Relaxed structures: InOBr on MoO3

In the stack, the two sheets are strained by up to about 3% to share a cell.

The stack (Br12In12Mo12O48), relaxed in r2SCAN+rVV10:
84
Lattice="8.7312 0 0 -4.1562 9.9481 0 0 0 29.214" pbc="T T F"
O 0.505 0.771 7.014
O 5.635 2.429 7.014
O 2.031 4.087 7.015
O -1.573 5.745 7.014
O 3.556 7.402 7.014
O -0.047 9.06 7.014
Mo 0.669 0.696 8.676
Mo 5.798 2.354 8.676
Mo 2.194 4.011 8.676
Mo -1.409 5.671 8.676
Mo 3.72 7.328 8.676
Mo 0.116 8.985 8.676
O 7.373 1.629 8.883
O 3.771 3.288 8.883
O 0.167 4.946 8.883
O 5.295 6.603 8.883
O 1.693 8.262 8.883
O -1.911 9.92 8.883
O 4.733 0.834 9.227
O 1.131 2.492 9.228
O 6.26 4.151 9.227
O 2.655 5.809 9.228
O -0.947 7.466 9.228
O 4.181 9.124 9.227
O 5.52 2.482 11.049
O 0.392 0.823 11.057
O 1.917 4.139 11.053
O -1.686 5.798 11.057
O 3.442 7.457 11.055
O -0.161 9.112 11.055
O 6.484 0.027 11.399
O 2.878 1.687 11.396
O -0.722 3.345 11.401
O 4.406 5.002 11.398
O 0.802 6.66 11.403
O -2.799 8.319 11.403
Mo 4.455 0.964 11.598
Mo 0.854 2.62 11.607
Mo 5.982 4.277 11.605
Mo 2.379 5.936 11.603
Mo -1.223 7.593 11.612
Mo 3.904 9.252 11.61
O 4.624 0.899 13.259
O 1.023 2.547 13.269
O 6.142 4.192 13.266
O 2.549 5.851 13.264
O -1.06 7.518 13.275
O 4.064 9.181 13.273
Br 4.675 0.162 16.299
Br -0.388 1.826 16.28
Br 3.29 3.485 16.273
Br -1.763 5.149 16.287
Br 1.902 6.808 16.288
Br -3.152 8.458 16.281
In 0.311 0.17 18.246
In 3.984 1.827 18.249
In -1.073 3.488 18.248
In 2.6 5.145 18.246
In -2.458 6.802 18.248
In 1.214 8.461 18.252
O 2.146 0.999 18.923
O 5.82 2.659 18.922
O 0.764 4.316 18.922
O 4.435 5.973 18.923
O -0.624 7.632 18.926
O 3.051 9.29 18.925
O 4.676 0.172 19.602
O -0.381 1.829 19.595
O 3.291 3.486 19.593
O -1.767 5.145 19.599
O 1.907 6.802 19.598
O -3.153 8.46 19.595
In 6.514 1 20.272
In 1.455 2.658 20.272
In 5.128 4.313 20.272
In 0.07 5.975 20.272
In 3.743 7.632 20.273
In -1.316 9.287 20.273
Br 2.145 0.998 22.234
Br 5.82 2.657 22.235
Br 0.761 4.316 22.235
Br 4.433 5.972 22.234
Br -0.624 7.631 22.236
Br 3.049 9.29 22.236
